Relaxed structures: Ima2 Ca2Ga2O5(010) on Cmc21 Gd3GaO6(110)

1 cell of Ca2Ga2O5(010) on 2 of Gd3GaO6(110), with [001] along [001]; the film is strained by +1.9% and −2.0% in the plane and +0.6% along its normal. The learned potential PET-MAD placed the film on the substrate, for up to three pairs of terminations. DFT then relaxed up to 6 Å on each side of the interface, with the rest of the substrate held and the rest of the film rigid, and the same atoms of each slab alone.

The interface (28 Ca, 40 Ga, 36 Gd and 142 O atoms), relaxed in r2SCAN+rVV10:
246
Lattice="5.4484 0 0 0 14.2815 0 0 0 53.76" pbc="T T F"
O 1.18 6.855 7.12
O 1.18 13.996 7.12
O 1.304 2.862 7.371
Gd 0.459 4.82 7.397
O 1.304 10.003 7.371
Gd 0.459 11.961 7.397
Ga 0.491 1.279 7.851
Ga 0.491 8.42 7.851
O 4.146 1.398 8.17
O 4.146 8.539 8.17
O 4.213 4.799 8.641
O 4.213 11.94 8.641
Gd 2.949 6.745 8.746
Gd 2.949 13.886 8.746
O 1.555 4.996 9.205
O 1.555 12.137 9.205
Gd 2.767 3.044 9.276
Gd 2.767 10.184 9.276
O 1.464 1.11 9.521
O 1.464 8.251 9.521
O 4.154 6.877 10.627
O 4.154 14.018 10.627
Gd 0.008 4.856 10.808
Gd 0.008 11.997 10.808
O 4.22 2.964 11.011
O 4.22 10.104 11.011
O 1.492 3.222 11.297
O 1.492 10.363 11.297
Gd 0.26 1.367 11.409
Gd 0.26 8.508 11.409
O 1.312 6.468 12.019
O 1.312 13.609 12.019
Ga 3.138 6.652 12.156
Ga 3.138 13.793 12.156
O 4.097 5.167 12.767
O 4.097 12.308 12.767
Gd 2.968 3.183 12.888
Gd 2.968 10.324 12.888
O 3.892 0.855 13.228
O 3.892 7.995 13.228
O 1.168 1.53 13.766
O 1.168 8.67 13.766
Gd 0.243 6.341 14.106
Gd 0.243 13.482 14.106
O 1.372 4.358 14.227
O 1.372 11.499 14.227
Ga 0.413 2.873 14.838
Ga 0.413 10.013 14.838
O 4.043 3.081 15.005
O 4.043 10.222 15.005
Gd 2.968 1.04 15.574
Gd 2.968 8.181 15.574
O 4.209 6.309 15.757
O 4.209 13.449 15.757
O 1.485 6.579 15.973
O 1.485 13.72 15.973
Gd 2.716 4.657 16.262
Gd 2.716 11.798 16.262
O 1.372 2.607 16.422
O 1.372 9.748 16.422
O 4.097 1.363 17.535
O 4.097 8.504 17.535
Gd 5.44 6.453 17.695
Gd 5.44 13.594 17.695
O 4.209 4.531 17.984
O 4.209 11.672 17.984
O 1.485 4.802 18.2
O 1.485 11.943 18.2
Gd 0.243 2.929 18.383
Gd 0.243 10.07 18.383
O 1.318 0.888 18.952
O 1.318 8.029 18.952
Ga 3.138 1.097 19.119
Ga 3.138 8.238 19.119
O 4.097 6.752 19.73
O 4.097 13.893 19.73
Gd 2.968 4.769 19.851
Gd 2.968 11.91 19.851
O 3.892 2.44 20.191
O 3.892 9.581 20.191
O 1.168 3.115 20.729
O 1.168 10.256 20.729
Gd 0.243 0.786 21.069
Gd 0.243 7.927 21.069
O 1.372 5.944 21.19
O 1.372 13.084 21.19
Ga 0.419 4.451 21.783
Ga 0.423 11.594 21.808
O 4.056 4.662 21.97
O 4.055 11.795 21.96
Gd 2.987 2.636 22.598
Gd 2.973 9.784 22.577
O 4.221 0.77 22.725
O 4.215 7.923 22.741
O 1.499 1.028 22.914
O 1.474 8.177 22.948
Gd 2.726 6.261 23.169
Gd 2.728 13.39 23.163
O 1.38 4.178 23.357
O 1.382 11.332 23.386
O 4.081 2.895 24.631
O 4.105 10.067 24.596
Gd 0.021 0.902 24.655
Gd 0.007 8.061 24.691
O 4.275 13.188 24.841
O 4.259 6.05 24.867
O 1.472 6.365 25.095
O 1.506 13.534 25.123
Gd 0.297 4.416 25.316
Gd 0.325 11.585 25.428
O 1.398 2.367 25.916
O 1.316 9.602 25.913
Ga 3.094 9.883 26.147
Ga 3.188 2.578 26.311
Gd 2.948 6.127 26.618
Gd 3.049 13.449 26.603
O 3.723 8.237 26.711
O 4.262 1.098 26.753
O 4.08 4.108 27.164
O 3.996 11.263 27.168
O 1.454 4.669 27.539
O 1.446 11.957 27.619
Ca 0.36 2.651 28.074
O 2.617 2.323 28.51
Ga 3.776 8.124 28.605
O 0.113 7.958 28.722
Ga 2.958 4.188 28.893
Ca 0.594 10.025 28.884
Ga 3.044 11.545 28.903
O 3.321 13.522 28.865
O 3.112 6.422 29.002
Ca 0.389 5.861 29.149
O 2.863 9.586 29.203
Ca 0.356 13.142 29.188
Ga 3.443 0.976 29.385
O 5.3 1.055 29.617
O 4.46 4.128 30.114
O 4.526 11.587 30.189
O 1.801 4.307 30.41
O 1.803 11.75 30.404
O 2.553 0.907 31.046
Ga 0.683 0.963 31.291
O 0.146 6.371 31.343
O 0.228 9.529 31.282
Ca 3.193 5.948 31.425
Ca 3.187 10.006 31.492
Ga 0.376 4.395 31.685
Ga 0.397 11.433 31.694
Ca 3.209 13.094 31.803
Ca 3.195 2.946 31.872
O 0.187 13.595 31.932
O 0.163 2.454 32.133
Ga 0.634 7.957 32.062
O 2.518 7.962 32.35
O 1.724 4.635 33.079
O 4.432 4.643 33.07
O 1.735 11.334 33.076
O 4.461 11.362 33.074
O 5.229 7.989 33.752
O 2.904 2.403 34.046
O 2.898 13.576 34.047
Ga 3.351 7.989 34.052
Ca 0.454 2.886 34.3
Ca 0.455 13.093 34.3
Ga 3.099 4.418 34.459
Ga 3.099 11.561 34.459
Ca 0.455 5.95 34.616
Ca 0.453 10.028 34.617
Ga 3.351 0.848 34.865
O 2.897 6.435 34.869
O 2.904 9.544 34.87
O 5.229 0.848 35.165
O 4.471 4.201 35.827
O 4.47 11.778 35.828
O 1.746 4.2 35.891
O 1.745 11.778 35.89
O 2.504 0.848 36.553
O 0.174 6.435 36.848
O 0.179 9.544 36.847
Ga 0.627 0.848 36.853
Ca 3.179 5.952 37.101
Ca 3.178 10.027 37.101
Ga 0.375 4.42 37.26
Ga 0.375 11.558 37.26
Ca 3.178 2.888 37.418
Ca 3.179 13.091 37.417
O 0.18 2.404 37.671
Ga 0.627 7.989 37.666
O 0.173 13.576 37.67
O 2.504 7.989 37.966
O 1.746 4.637 38.629
O 1.747 11.341 38.628
O 4.469 4.638 38.691
O 4.47 11.341 38.692
O 5.229 7.989 39.354
O 2.904 2.403 39.648
O 2.898 13.576 39.649
Ga 3.351 7.989 39.654
Ca 0.454 2.886 39.902
Ca 0.455 13.093 39.902
Ga 3.099 4.418 40.061
Ga 3.099 11.561 40.06
Ca 0.455 5.95 40.218
Ca 0.453 10.028 40.218
Ga 3.351 0.848 40.467
O 2.897 6.435 40.471
O 2.904 9.544 40.472
O 5.229 0.848 40.767
O 4.471 4.201 41.429
O 4.47 11.778 41.43
O 1.746 4.2 41.493
O 1.745 11.778 41.492
O 2.52 0.849 42.157
O 0.125 6.459 42.447
O 0.129 9.522 42.447
Ga 0.643 0.849 42.452
Ca 3.219 5.995 42.669
Ca 3.219 9.985 42.67
Ga 0.375 4.425 42.859
Ga 0.376 11.556 42.859
Ca 3.168 2.918 43.036
Ca 3.171 13.063 43.034
O 0.215 2.423 43.257
Ga 0.672 7.99 43.289
O 0.207 13.556 43.254
O 2.551 7.989 43.623
O 1.756 4.839 44.062
O 1.757 11.145 44.061
O 4.462 4.519 44.483
O 4.462 11.461 44.487
O 5.369 7.993 44.985
O 2.788 2.374 45.22
O 2.784 13.612 45.215
Ga 3.453 7.992 45.296
Ca 0.536 2.744 45.557
Ga 2.855 4.625 45.584
Ga 2.856 11.358 45.585
Ca 0.535 13.238 45.553
Ga 3.493 0.85 45.795
Ca 0.242 5.93 45.903
Ca 0.244 10.053 45.914
O 3.334 6.404 46.148
O 3.327 9.577 46.151
O 5.152 0.849 46.382
O 1.49 4.343 46.755
O 1.492 11.645 46.755

The strained slab of Ima2 Ca2Ga2O5(010) alone (28 Ca, 28 Ga and 70 O atoms), relaxed in r2SCAN+rVV10:
126
Lattice="5.4484 0 0 0 14.2815 0 0 0 32" pbc="T T F"
O 1.518 4.492 6.518
O 1.515 11.485 6.521
O 5.184 7.989 6.898
O 3.339 2.434 7.127
O 3.358 13.523 7.135
Ca 0.258 2.908 7.323
Ca 0.27 13.068 7.341
Ga 3.523 7.994 7.472
Ga 2.884 4.221 7.682
Ca 0.55 6.092 7.713
Ca 0.551 9.885 7.716
Ga 2.889 11.736 7.686
Ga 3.477 0.841 7.958
O 2.808 6.474 8.039
O 2.826 9.531 8.03
O 5.4 0.851 8.263
O 4.514 4.331 8.731
O 4.521 11.647 8.754
O 1.822 4.045 9.237
O 1.825 11.93 9.238
O 2.581 0.846 9.632
Ga 0.706 0.848 9.957
O 0.233 6.412 10.008
O 0.237 9.555 10.007
Ca 3.185 5.921 10.227
Ca 3.184 10.053 10.235
Ga 0.407 4.42 10.41
Ga 0.404 11.553 10.406
Ca 3.254 2.832 10.591
Ca 3.256 13.141 10.59
O 0.16 2.382 10.794
Ga 0.662 7.984 10.811
O 0.161 13.597 10.796
O 2.539 7.985 11.097
O 1.726 4.644 11.837
O 4.458 4.615 11.77
O 1.726 11.326 11.836
O 4.459 11.358 11.773
O 5.243 7.985 12.487
O 2.918 2.399 12.781
Ga 3.366 7.985 12.787
O 2.913 13.572 12.782
Ca 0.468 2.882 13.034
Ca 0.469 13.089 13.034
Ga 3.114 4.414 13.194
Ga 3.114 11.557 13.193
Ca 0.469 5.946 13.351
Ca 0.468 10.024 13.351
Ga 3.366 0.844 13.6
O 2.912 6.431 13.604
O 2.919 9.54 13.604
O 5.243 0.844 13.9
O 1.76 4.196 14.626
O 4.486 4.197 14.562
O 1.759 11.774 14.625
O 4.485 11.774 14.563
O 2.519 0.844 15.288
Ga 0.641 0.844 15.588
O 0.188 6.431 15.583
O 0.194 9.54 15.582
Ca 3.194 5.948 15.835
Ca 3.192 10.023 15.835
Ga 0.389 4.416 15.994
Ga 0.39 11.554 15.995
Ca 3.192 2.884 16.152
Ca 3.194 13.087 16.152
O 0.194 2.4 16.405
Ga 0.641 7.985 16.401
O 0.188 13.572 16.405
O 2.519 7.985 16.701
O 1.761 4.633 17.364
O 4.483 4.633 17.426
O 1.762 11.338 17.363
O 4.484 11.337 17.427
O 5.243 7.985 18.088
O 2.918 2.399 18.383
Ga 3.366 7.985 18.388
O 2.913 13.572 18.384
Ca 0.468 2.882 18.636
Ca 0.469 13.089 18.636
Ga 3.114 4.414 18.796
Ga 3.114 11.557 18.795
Ca 0.469 5.946 18.953
Ca 0.468 10.024 18.953
Ga 3.366 0.844 19.202
O 2.912 6.431 19.206
O 2.919 9.54 19.206
O 5.243 0.844 19.501
O 1.76 4.196 20.228
O 4.486 4.197 20.164
O 1.759 11.774 20.227
O 4.485 11.774 20.165
O 2.535 0.845 20.892
Ga 0.658 0.845 21.187
O 0.14 6.455 21.182
O 0.143 9.518 21.181
Ca 3.234 5.991 21.404
Ca 3.233 9.981 21.404
Ga 0.389 4.421 21.593
Ga 0.39 11.552 21.593
Ca 3.182 2.914 21.77
Ca 3.185 13.059 21.768
O 0.23 2.419 21.991
Ga 0.687 7.986 22.024
O 0.222 13.553 21.988
O 2.566 7.985 22.358
O 1.77 4.835 22.797
O 1.772 11.141 22.796
O 4.476 4.514 23.217
O 4.477 11.457 23.222
O 5.383 7.989 23.719
O 2.799 13.608 23.949
O 2.803 2.37 23.954
Ga 3.467 7.988 24.031
Ca 0.55 2.74 24.291
Ga 2.87 4.621 24.319
Ga 2.871 11.354 24.319
Ca 0.55 13.234 24.287
Ga 3.508 0.846 24.529
Ca 0.257 5.926 24.638
Ca 0.259 10.049 24.648
O 3.349 6.4 24.883
O 3.341 9.573 24.886
O 5.167 0.845 25.116
O 1.504 4.339 25.49
O 1.507 11.641 25.49
